Relaxed structures: Fddd SrN6(001) on Pm-3m BaSnO3(100)

2 cells of SrN6(001) on 4 of BaSnO3(100), with [100] along [011]; the film is strained by +0.8% and −4.5% in the plane and +4.2% along its normal. The learned potential PET-MAD placed the film on the substrate, for up to three pairs of terminations. DFT then relaxed up to 6 Å on each side of the interface, with the rest of the substrate held and the rest of the film rigid, and the same atoms of each slab alone.

The interface (20 Ba, 84 N, 60 O, 20 Sn and 14 Sr atoms), relaxed in r2SCAN+rVV10:
198
Lattice="4.1233 4.1233 0 -8.2465 8.2465 0 0 0 56" pbc="T T F"
O 2.059 2.06 7.271
O -2.065 6.183 7.271
O 2.059 6.183 7.271
O -2.065 10.307 7.271
Ba -4.122 4.122 7.395
Ba 0.001 4.122 7.395
Ba -8.245 8.245 7.395
Ba -4.122 8.245 7.395
O 0 2.06 9.331
Sn 2.06 2.059 9.309
O -2.061 4.122 9.331
O 2.062 4.122 9.331
O -4.123 6.183 9.331
Sn -2.063 6.183 9.309
O 0 6.183 9.331
Sn 2.061 6.183 9.309
O -6.184 8.245 9.331
O -2.061 8.245 9.331
O -4.123 10.306 9.331
Sn -2.063 10.306 9.309
O -2.063 2.062 11.38
O 2.061 2.062 11.38
Ba -0.003 4.12 11.409
Ba 4.121 4.12 11.409
O -6.186 6.185 11.38
O -2.063 6.185 11.38
Ba -4.126 8.244 11.409
Ba -0.002 8.244 11.409
Sn -2.062 2.062 13.443
O 0 2.062 13.443
Sn 2.062 2.062 13.443
O -2.062 4.123 13.443
O 2.062 4.123 13.443
Sn -6.185 6.185 13.443
O -4.123 6.185 13.443
Sn -2.062 6.185 13.443
O 0 6.185 13.443
O -6.185 8.246 13.443
O -2.062 8.246 13.443
O -4.123 10.308 13.443
Ba 0 0 15.505
O -2.062 2.062 15.505
O 2.062 2.062 15.505
Ba -4.123 4.123 15.505
Ba 0 4.123 15.505
O -6.185 6.185 15.505
O -2.062 6.185 15.505
Ba -4.123 8.246 15.505
Sn -2.062 2.062 17.567
O 0 2.062 17.567
Sn 2.062 2.062 17.567
O -2.062 4.123 17.567
O 2.062 4.123 17.567
Sn -6.185 6.185 17.567
O -4.123 6.185 17.567
Sn -2.062 6.185 17.567
O 0 6.185 17.567
O -6.185 8.246 17.567
O -2.062 8.246 17.567
O -4.123 10.308 17.567
Ba 0 0 19.628
O -2.062 2.062 19.628
O 2.062 2.062 19.628
Ba -4.123 4.123 19.628
Ba 0 4.123 19.628
O -6.185 6.185 19.628
O -2.062 6.185 19.628
Ba -4.123 8.246 19.628
O -2.08 8.258 21.636
Sn -2.055 2.056 21.684
O 0.013 2.052 21.684
O -2.07 4.135 21.716
O 2.082 4.106 21.666
O -4.132 6.186 21.681
Sn -2.068 6.197 21.688
O -0.006 6.194 21.687
O -6.177 8.236 21.715
Sn -6.181 10.301 21.691
O -4.121 10.301 21.712
Sn -2.065 10.304 21.674
O 2.076 6.101 23.704
Ba -4.142 8.247 23.75
Ba 0.01 8.224 23.721
Ba 0.032 4.118 23.751
Ba 4.092 4.135 23.813
O -2.13 6.384 23.751
O -6.147 10.247 23.784
O -2.038 10.252 23.763
O -2.075 4.138 25.355
O -0.02 2.051 25.74
O 2.067 4.153 25.706
O 0 6.21 25.684
Sn -2.076 2.095 25.765
Sn 1.996 2.102 25.823
Sn -2.017 6.127 25.783
Sn -2.05 10.269 25.764
O -4.083 10.171 25.909
O -4.137 6.281 25.965
O -6.093 8.209 25.991
O -2.166 8.218 26.134
Sr -4.174 8.219 27.694
N -1.924 2.934 27.931
N 2.261 2.267 28.025
N -2.078 4.108 27.969
N -2.213 5.262 27.981
N 3.067 3.159 28.164
N 3.847 3.983 28.257
Sr -0.013 2.113 29.602
N -5.248 6.693 29.657
N -4.236 6.376 30.209
N -3.99 9.471 30.276
N 0.938 4.326 30.548
N -0.127 7.335 30.603
N -5.114 9.439 30.606
N -3.097 3.206 30.733
N -3.25 6.096 30.747
N 2.086 4.221 30.782
N -1.92 3.215 30.867
N -6.244 9.405 30.921
N 3.232 4.128 30.979
Sr -1.097 5.395 32.045
Sr -6.982 7.143 32.015
N -0.606 1.254 33.434
N 0.704 3.193 33.43
N -2.668 7.439 33.434
N -1.358 9.378 33.43
N 0.045 2.226 33.46
N -2.017 8.411 33.46
N -3.046 3.262 33.82
N 0.43 6.411 33.846
N -5.755 8.472 33.846
N -5.108 9.447 33.82
N -2.4 4.234 33.862
N -4.462 10.419 33.862
Sr 2.112 4.284 35.204
Sr -4.073 6.346 35.204
N -1.122 2.074 36.673
N 0.04 2.26 36.676
N 1.212 2.367 36.666
N -2.146 5.173 36.679
N -0.976 5.293 36.683
N 0.179 5.464 36.678
N -7.161 7.355 36.683
N -6.005 7.526 36.678
N -3.183 8.259 36.673
N -2.022 8.445 36.676
N -0.85 8.552 36.666
N -4.208 11.358 36.679
Sr -3.048 3.253 38.137
Sr -5.11 9.438 38.137
N 1.455 3.316 39.482
N 2.107 4.288 39.507
N 2.766 5.255 39.478
N -4.729 5.377 39.482
N -4.078 6.349 39.507
N -3.419 7.316 39.478
N -1.632 4.349 39.894
N -0.984 5.324 39.867
N -0.339 6.296 39.909
N -7.169 7.385 39.867
N -6.524 8.358 39.909
N -3.693 10.534 39.894
Sr 0.05 2.223 41.251
Sr -2.011 8.408 41.251
N -3.038 3.232 42.73
N -1.882 3.402 42.725
N 0.94 4.136 42.72
N 2.101 4.322 42.723
N 3.273 4.429 42.713
N -5.245 6.197 42.72
N -4.083 6.384 42.723
N -2.912 6.491 42.713
N -0.084 7.235 42.726
N -6.269 9.296 42.726
N -5.099 9.417 42.73
N -3.944 9.587 42.725
Sr -0.989 5.32 44.233
Sr -7.173 7.382 44.233
N 0.015 1.057 45.725
N 0.044 2.226 45.7
N 0.073 3.394 45.722
N -3.053 4.424 45.742
N 1.083 6.21 45.736
N -2.046 7.242 45.725
N -5.102 8.271 45.736
N -2.018 8.411 45.7
N -1.989 9.579 45.722
N -5.114 10.609 45.742
N -3.046 3.256 45.76
N -5.108 9.44 45.76
Sr 2.103 4.288 47.204
Sr -4.082 6.35 47.204
N 0.106 4.909 48.639
N -0.991 5.316 48.635
N -2.089 5.722 48.648
N -6.079 6.971 48.639
N -7.176 7.378 48.635
N -4.151 11.907 48.648

The strained slab of Fddd SrN6(001) alone (84 N and 14 Sr atoms), relaxed in r2SCAN+rVV10:
98
Lattice="4.1233 4.1233 0 -8.2465 8.2465 0 0 0 34.56" pbc="T T F"
N -0.804 4.226 6.875
N -1.123 5.352 6.875
N -1.443 6.478 6.856
N -7.302 7.416 6.873
N -7.628 8.54 6.857
N -2.853 10.415 6.872
Sr -0.066 2.263 8.249
Sr -2.124 8.449 8.248
N 2.006 4.32 9.687
N 3.175 4.279 9.672
N 0.836 4.361 9.665
N -3.008 6.343 9.67
N -5.348 6.423 9.667
N -4.177 6.383 9.688
N -1.98 3.215 9.812
N -3.149 3.291 9.787
N -0.194 7.489 9.789
N -4.042 9.402 9.806
N -6.38 9.55 9.787
N -5.21 9.476 9.783
Sr -1.081 5.356 11.181
Sr -7.266 7.417 11.181
N -0.66 1.251 12.563
N -0.009 2.223 12.589
N 0.65 3.19 12.559
N -2.722 7.436 12.563
N -2.071 8.408 12.589
N -1.412 9.374 12.559
N -3.1 3.259 12.949
N -5.162 9.444 12.949
N -2.454 4.231 12.991
N 0.376 6.407 12.975
N -5.809 8.469 12.975
N -4.516 10.416 12.991
Sr 2.058 4.281 14.333
Sr -4.127 6.343 14.333
N -1.176 2.071 15.802
N -0.014 2.257 15.805
N 1.157 2.364 15.795
N -2.2 5.17 15.808
N -1.03 5.29 15.812
N 0.125 5.46 15.806
N -7.215 7.352 15.812
N -6.06 7.522 15.806
N -3.238 8.255 15.802
N -2.076 8.442 15.805
N -0.904 8.549 15.795
N -4.262 11.354 15.808
Sr -3.102 3.25 17.266
Sr -5.164 9.435 17.266
N 1.401 3.312 18.611
N 2.053 4.284 18.636
N 2.711 5.251 18.607
N -4.784 5.374 18.611
N -4.132 6.346 18.636
N -3.474 7.313 18.607
N -1.686 4.346 19.022
N -1.039 5.32 18.997
N -0.393 6.293 19.038
N -7.223 7.382 18.997
N -6.578 8.354 19.038
N -3.748 10.531 19.022
Sr -0.004 2.219 20.38
Sr -2.065 8.404 20.38
N 0.886 4.132 21.849
N 3.219 4.426 21.842
N -5.299 6.194 21.849
N -2.966 6.487 21.842
N -3.092 3.228 21.859
N -1.937 3.399 21.854
N 2.047 4.319 21.852
N -4.138 6.38 21.852
N -0.139 7.231 21.855
N -6.324 9.293 21.855
N -5.154 9.413 21.859
N -3.998 9.584 21.854
Sr -1.043 5.317 23.362
Sr -7.228 7.379 23.362
N -0.01 2.222 24.829
N -2.072 8.407 24.829
N -0.039 1.054 24.855
N -3.1 3.252 24.889
N 0.019 3.39 24.851
N -3.107 4.421 24.871
N 1.029 6.207 24.865
N -2.1 7.239 24.855
N -5.156 8.268 24.865
N -5.162 9.437 24.889
N -2.043 9.575 24.851
N -5.168 10.605 24.871
Sr 2.049 4.285 26.333
Sr -4.136 6.346 26.333
N 0.052 4.905 27.768
N -1.045 5.313 27.764
N -2.143 5.718 27.777
N -6.133 6.967 27.768
N -7.23 7.375 27.764
N -4.205 11.903 27.777

The interface (20 Ba, 84 N, 60 O, 20 Sn and 14 Sr atoms), relaxed in r2SCAN+rVV10:
198
Lattice="4.1233 4.1233 0 -8.2465 8.2465 0 0 0 56" pbc="T T F"
O 2.059 2.06 6.895
O -2.065 6.183 6.895
O 2.059 6.183 6.895
O -2.065 10.307 6.895
Ba -4.122 4.122 7.019
Ba 0.001 4.122 7.019
Ba -8.245 8.245 7.019
Ba -4.122 8.245 7.019
Sn 2.06 2.059 8.934
Sn -2.063 6.183 8.934
Sn 2.061 6.183 8.934
Sn -2.063 10.306 8.934
O 0 2.06 8.955
O -2.061 4.122 8.956
O 2.062 4.122 8.956
O -4.123 6.183 8.955
O 0 6.183 8.955
O -6.184 8.245 8.956
O -2.061 8.245 8.956
O -4.123 10.306 8.955
O -2.063 2.062 11.005
O 2.061 2.062 11.005
Ba -0.003 4.12 11.034
Ba 4.121 4.12 11.034
O -6.186 6.185 11.005
O -2.063 6.185 11.005
Ba -4.126 8.244 11.034
Ba -0.002 8.244 11.034
Sn -2.062 2.062 13.068
O 0 2.062 13.068
Sn 2.062 2.062 13.068
O -2.062 4.123 13.068
O 2.062 4.123 13.068
Sn -6.185 6.185 13.068
O -4.123 6.185 13.068
Sn -2.062 6.185 13.068
O 0 6.185 13.068
O -6.185 8.246 13.068
O -2.062 8.246 13.068
O -4.123 10.308 13.068
Ba 0 0 15.13
O -2.062 2.062 15.13
O 2.062 2.062 15.13
Ba -4.123 4.123 15.13
Ba 0 4.123 15.13
O -6.185 6.185 15.13
O -2.062 6.185 15.13
Ba -4.123 8.246 15.13
Sn -2.062 2.062 17.191
O 0 2.062 17.191
Sn 2.062 2.062 17.191
O -2.062 4.123 17.191
O 2.062 4.123 17.191
Sn -6.185 6.185 17.191
O -4.123 6.185 17.191
Sn -2.062 6.185 17.191
O 0 6.185 17.191
O -6.185 8.246 17.191
O -2.062 8.246 17.191
O -4.123 10.308 17.191
Ba 0 0 19.253
O -2.062 2.062 19.253
O 2.062 2.062 19.253
Ba -4.123 4.123 19.253
Ba 0 4.123 19.253
O -6.185 6.185 19.253
O -2.062 6.185 19.253
Ba -4.123 8.246 19.253
O -0.012 2.064 21.218
Sn -2.054 2.08 21.311
Sn 2.038 2.066 21.302
O 2.045 4.14 21.32
O -2.077 4.151 21.321
O -4.13 6.183 21.318
Sn -2.069 6.204 21.307
O -6.175 8.227 21.333
O -2.068 8.246 21.256
Sn -2.067 10.29 21.314
O 0.005 6.196 21.365
O -4.14 10.316 21.351
O 1.865 2.047 23.33
Ba -4.137 12.352 23.348
O -1.913 2.191 23.385
Ba -4.098 4.14 23.425
Ba -0.005 4.178 23.375
O -2.085 6.307 23.385
Ba -4.182 8.235 23.396
O -2.051 10.132 23.398
O 2.066 4.144 25.054
O -6.243 8.285 25.211
O -4.163 10.278 25.247
O -0.006 6.205 25.317
Sn -2.061 2.063 25.42
Sn 2.042 2.088 25.354
O -4.141 6.185 25.385
Sn -2.076 6.192 25.401
Sn -2.117 10.33 25.425
O -2.055 4.143 25.487
O 0.016 2.101 25.97
O -2.059 8.194 25.991
N 2.085 4.237 27.638
N 1.91 5.404 27.629
N -6.269 6.66 27.584
N 2.259 3.086 27.675
N -5.442 7.51 27.748
N -4.664 8.339 27.865
Sr -2.176 8.443 28.559
Sr 0.003 2.21 28.653
N -0.159 7.331 29.921
N -3.115 3.264 29.994
N -2.966 6.31 29.969
N -1.948 3.321 30.089
N -4.129 6.293 30.154
N -6.347 9.433 30.207
N 0.859 4.263 30.279
N 2.028 4.311 30.321
N 3.196 4.356 30.292
N -5.284 6.265 30.308
N -5.178 9.447 30.306
N -4.013 9.436 30.411
Sr -1.089 5.377 31.633
Sr -7.229 7.405 31.693
N -0.66 1.264 33.057
N -0.009 2.236 33.082
N 0.65 3.203 33.053
N -2.722 7.449 33.057
N -2.071 8.421 33.082
N -1.412 9.388 33.053
N -3.1 3.272 33.443
N -5.162 9.457 33.443
N -2.455 4.245 33.485
N 0.376 6.421 33.469
N -5.809 8.482 33.469
N -4.516 10.43 33.485
Sr 2.058 4.295 34.827
Sr -4.127 6.356 34.827
N -1.176 2.084 36.295
N -0.014 2.271 36.299
N 1.157 2.377 36.289
N -2.2 5.183 36.301
N -1.03 5.304 36.305
N 0.125 5.474 36.3
N -7.215 7.365 36.305
N -6.06 7.536 36.3
N -3.238 8.269 36.295
N -2.076 8.456 36.299
N -0.904 8.562 36.289
N -4.262 11.368 36.301
Sr -3.102 3.263 37.759
Sr -5.164 9.448 37.759
N 1.401 3.326 39.104
N 2.053 4.298 39.13
N 2.711 5.265 39.1
N -4.784 5.388 39.104
N -4.132 6.36 39.13
N -3.474 7.326 39.1
N -1.686 4.359 39.516
N -1.039 5.334 39.49
N -0.393 6.306 39.532
N -7.223 7.396 39.49
N -6.578 8.368 39.532
N -3.747 10.544 39.516
Sr -0.004 2.233 40.874
Sr -2.065 8.418 40.874
N -1.937 3.413 42.347
N 0.885 4.146 42.343
N 2.047 4.332 42.346
N 3.219 4.439 42.336
N -5.299 6.207 42.343
N -4.138 6.394 42.346
N -2.966 6.501 42.336
N -0.139 7.245 42.349
N -6.324 9.306 42.349
N -3.998 9.597 42.347
N -3.092 3.242 42.352
N -5.154 9.427 42.352
Sr -1.044 5.332 43.85
Sr -7.229 7.394 43.85
N -0.005 2.24 45.335
N -2.067 8.425 45.335
N 0.012 1.072 45.353
N -3.1 3.274 45.419
N -0.023 3.409 45.351
N -3.059 4.441 45.414
N 0.983 6.231 45.383
N -2.049 7.257 45.353
N -5.202 8.293 45.383
N -5.162 9.459 45.419
N -2.084 9.594 45.351
N -5.12 10.626 45.414
Sr 2.052 4.315 46.78
Sr -4.133 6.376 46.78
N -0.979 1.603 48.487
N -0.038 2.293 48.502
N 0.903 2.985 48.523
N -3.041 7.788 48.487
N -2.099 8.478 48.502
N -1.158 9.169 48.523

The strained slab of Fddd SrN6(001) alone (84 N and 14 Sr atoms), relaxed in r2SCAN+rVV10:
98
Lattice="4.1233 4.1233 0 -8.2465 8.2465 0 0 0 34.56" pbc="T T F"
N 1.033 3.692 6.628
N 1.578 4.727 6.624
N -5.161 5.756 6.622
N 2.124 5.762 6.61
N -4.605 6.786 6.618
N -4.049 7.815 6.604
Sr -0.499 2.675 8.264
Sr -2.56 8.859 8.263
N 1.423 1.649 9.735
N -3.592 3.706 9.718
N -2.422 3.702 9.73
N 1.562 4.736 9.673
N 2.729 4.658 9.657
N 0.394 4.813 9.661
N -3.456 6.72 9.657
N -4.624 6.798 9.672
N -5.792 6.875 9.66
N -0.638 7.833 9.733
N -5.654 9.891 9.719
N -4.484 9.887 9.729
Sr -1.53 5.767 11.182
Sr -7.714 7.829 11.182
N -1.104 1.655 12.561
N -0.453 2.627 12.586
N 0.206 3.594 12.557
N -3.166 7.84 12.561
N -2.515 8.812 12.586
N -1.856 9.779 12.557
N -3.544 3.663 12.947
N -5.606 9.848 12.947
N -2.899 4.636 12.989
N -0.068 6.812 12.973
N -6.253 8.874 12.973
N -4.96 10.821 12.989
Sr 1.614 4.686 14.331
Sr -4.571 6.747 14.331
N -1.62 2.475 15.8
N -0.458 2.662 15.803
N 0.714 2.769 15.793
N -2.644 5.574 15.806
N -1.474 5.695 15.809
N -0.319 5.865 15.804
N -7.659 7.756 15.809
N -6.504 7.927 15.804
N -3.682 8.66 15.8
N -2.52 8.847 15.803
N -1.348 8.954 15.793
N -4.706 11.759 15.806
Sr -3.546 3.655 17.264
Sr -5.608 9.84 17.264
N 0.957 3.717 18.608
N 1.609 4.689 18.634
N 2.267 5.656 18.604
N -5.228 5.779 18.608
N -4.576 6.751 18.634
N -3.917 7.718 18.604
N -2.13 4.75 19.02
N -1.483 5.725 18.994
N -0.837 6.697 19.036
N -7.668 7.787 18.994
N -7.022 8.759 19.036
N -4.191 10.935 19.02
Sr -0.448 2.624 20.378
Sr -2.509 8.809 20.378
N 0.442 4.537 21.847
N 1.603 4.723 21.85
N 2.775 4.83 21.84
N -5.743 6.598 21.847
N -4.582 6.785 21.85
N -3.41 6.892 21.84
N -3.536 3.633 21.856
N -2.38 3.804 21.851
N -0.583 7.636 21.853
N -6.768 9.698 21.853
N -5.598 9.818 21.856
N -4.442 9.989 21.851
Sr -1.488 5.723 23.354
Sr -7.673 7.785 23.354
N -0.449 2.631 24.839
N -2.511 8.816 24.839
N -0.432 1.463 24.857
N 2.682 2.771 24.918
N -3.544 3.665 24.923
N -0.467 3.8 24.855
N -3.503 4.832 24.918
N 0.539 6.622 24.887
N -2.493 7.648 24.857
N -5.646 8.684 24.887
N -5.606 9.85 24.923
N -2.528 9.985 24.855
Sr 1.608 4.706 26.284
Sr -4.577 6.768 26.284
N -1.423 1.994 27.991
N -0.482 2.684 28.006
N 0.459 3.376 28.027
N -3.485 8.179 27.991
N -2.543 8.869 28.006
N -1.602 9.561 28.027

The interface (20 Ba, 84 N, 60 O, 20 Sn and 14 Sr atoms), relaxed in r2SCAN+rVV10:
198
Lattice="4.1233 4.1233 0 -8.2465 8.2465 0 0 0 56" pbc="T T F"
O -0.001 2.059 6.71
Sn 2.06 2.06 6.729
O -2.059 4.122 6.71
O 2.064 4.122 6.71
O -4.124 6.182 6.71
Sn -2.063 6.184 6.729
O -0.001 6.182 6.71
Sn 2.06 6.184 6.729
O -6.182 8.245 6.71
O -2.059 8.245 6.71
O -4.124 10.306 6.71
Sn -2.063 10.307 6.729
Ba -0.002 4.12 8.701
Ba -4.125 8.243 8.701
Ba -0.002 8.243 8.701
Ba -4.125 12.366 8.701
O 2.062 2.061 8.755
O -2.062 6.184 8.755
O 2.062 6.184 8.755
O -2.062 10.307 8.755
O 0.001 2.061 10.811
O -2.059 4.122 10.812
O 2.064 4.122 10.812
O -4.122 6.184 10.811
Sn -2.061 6.183 10.817
O 0.001 6.184 10.811
Sn 2.062 6.183 10.817
O -6.183 8.245 10.812
O -2.059 8.245 10.812
Sn -6.184 10.306 10.817
O -4.123 10.308 10.811
Sn -2.061 10.306 10.817
Ba 0 0 12.871
O -2.062 2.062 12.871
O 2.062 2.062 12.871
Ba -4.123 4.123 12.871
Ba 0 4.123 12.871
O -6.185 6.185 12.871
O -2.062 6.185 12.871
Ba -4.123 8.246 12.871
Sn -2.062 2.062 14.933
O 0 2.062 14.933
Sn 2.062 2.062 14.933
O -2.062 4.123 14.933
O 2.062 4.123 14.933
Sn -6.185 6.185 14.933
O -4.123 6.185 14.933
Sn -2.062 6.185 14.933
O 0 6.185 14.933
O -6.185 8.246 14.933
O -2.062 8.246 14.933
O -4.123 10.308 14.933
Ba 0 0 16.995
O -2.062 2.062 16.995
O 2.062 2.062 16.995
Ba -4.123 4.123 16.995
Ba 0 4.123 16.995
O -6.185 6.185 16.995
O -2.062 6.185 16.995
Ba -4.123 8.246 16.995
Sn -2.062 2.062 19.056
O 0 2.062 19.056
Sn 2.062 2.062 19.056
O -2.062 4.123 19.056
O 2.062 4.123 19.056
Sn -6.185 6.185 19.056
O -4.123 6.185 19.056
Sn -2.062 6.185 19.056
O 0 6.185 19.056
O -6.185 8.246 19.056
O -2.062 8.246 19.056
O -4.123 10.308 19.056
Ba -0.001 0.004 21.096
O -2.056 2.065 21.125
O 2.057 2.06 21.125
Ba -4.119 4.119 21.095
Ba 0.002 4.12 21.096
O -6.201 6.209 21.11
O -2.045 6.162 21.11
Ba -4.127 8.251 21.095
O -4.122 6.185 23.12
O -2.062 8.247 23.108
O 0.001 2.062 23.196
Sn 2.066 2.066 23.212
O -2.056 4.116 23.193
O 2.062 4.124 23.17
Sn -6.177 6.18 23.176
Sn -2.067 6.191 23.176
O 0.003 6.177 23.18
Sn 2.059 6.182 23.212
O -6.188 8.254 23.192
O -4.125 10.318 23.18
Ba -0.021 4.131 25.092
Ba -8.223 8.241 25.093
Ba -4.101 8.238 25.118
Ba -0.021 8.257 25.121
O -2.09 6.233 25.194
O -2.029 10.263 25.194
O 2.062 2.095 25.27
O 2.063 6.152 25.271
N -2.14 4.696 27.776
N -6.141 7.676 27.783
N -1.515 5.68 27.87
N -2.62 10.799 27.871
N -0.878 6.656 27.959
N -3.233 9.809 27.955
Sr -3.099 3.122 29.406
Sr -5.116 9.202 29.421
N -1.152 2.049 30.839
N 0.018 2.039 30.837
N -0.995 5.121 30.841
N 0.173 5.051 30.754
N -3.09 11.322 30.846
N -4.258 11.395 30.764
N 1.188 2.029 30.855
N -2.159 5.183 30.9
N -6.049 7.133 30.899
N -3.211 8.223 30.936
N -2.041 8.222 30.92
N -0.872 8.221 30.939
Sr 2.081 4.104 32.318
Sr -4.101 6.161 32.348
N -2.387 4.011 33.709
N 0.426 6.195 33.713
N 1.078 7.167 33.738
N -5.758 8.257 33.713
N -5.107 9.229 33.738
N -4.448 10.196 33.709
N -0.599 1.044 34.125
N 0.048 2.018 34.099
N 0.694 2.991 34.141
N -2.66 7.229 34.125
N -2.013 8.203 34.099
N -1.368 9.176 34.141
Sr -0.978 5.102 35.483
Sr -7.163 7.164 35.483
N -1.879 3.185 36.945
N -3.941 9.37 36.945
N -3.051 3.078 36.955
N 0.948 3.929 36.957
N 2.118 4.05 36.961
N 3.274 4.22 36.956
N -5.237 5.991 36.957
N -4.067 6.111 36.961
N -2.911 6.282 36.956
N -0.089 7.015 36.952
N -6.274 9.077 36.952
N -5.112 9.263 36.955
Sr 0.047 2.009 38.416
Sr -2.015 8.194 38.416
N -1.635 4.133 39.76
N -0.984 5.106 39.786
N -0.325 6.072 39.756
N -6.51 8.134 39.756
N -3.697 10.319 39.76
N -3.045 11.29 39.786
N 2.11 4.08 40.146
N -4.075 6.142 40.146
N 1.463 3.105 40.172
N 2.756 5.052 40.188
N -4.722 5.167 40.172
N -3.429 7.114 40.188
Sr -3.04 3.041 41.53
Sr -5.102 9.226 41.53
N -1.113 1.867 43.005
N 0.057 1.988 43.009
N 1.212 2.158 43.004
N -2.151 4.953 42.999
N -0.989 5.14 43.002
N 0.183 5.247 42.992
N -7.174 7.202 43.002
N -6.002 7.308 42.992
N -3.175 8.052 43.005
N -2.005 8.173 43.009
N -0.849 8.343 43.004
N -4.212 11.138 42.999
Sr 2.105 4.078 44.506
Sr -4.08 6.14 44.506
N 0.008 0.854 46.039
N -3.042 3.048 45.991
N -3.059 4.216 46.007
N 1.099 6.003 46.009
N -2.053 7.038 46.039
N -5.086 8.064 46.009
N -5.103 9.233 45.991
N -5.121 10.401 46.007
N 0.049 2.02 46.075
N 0.09 3.187 46.07
N -2.013 8.205 46.075
N -1.972 9.372 46.07
Sr -0.984 5.122 47.436
Sr -7.169 7.184 47.436
N 0.108 6.534 49.144
N -6.077 8.595 49.144
N -3.074 3.101 49.158
N -2.133 3.792 49.179
N -5.136 9.286 49.158
N -4.195 9.977 49.179
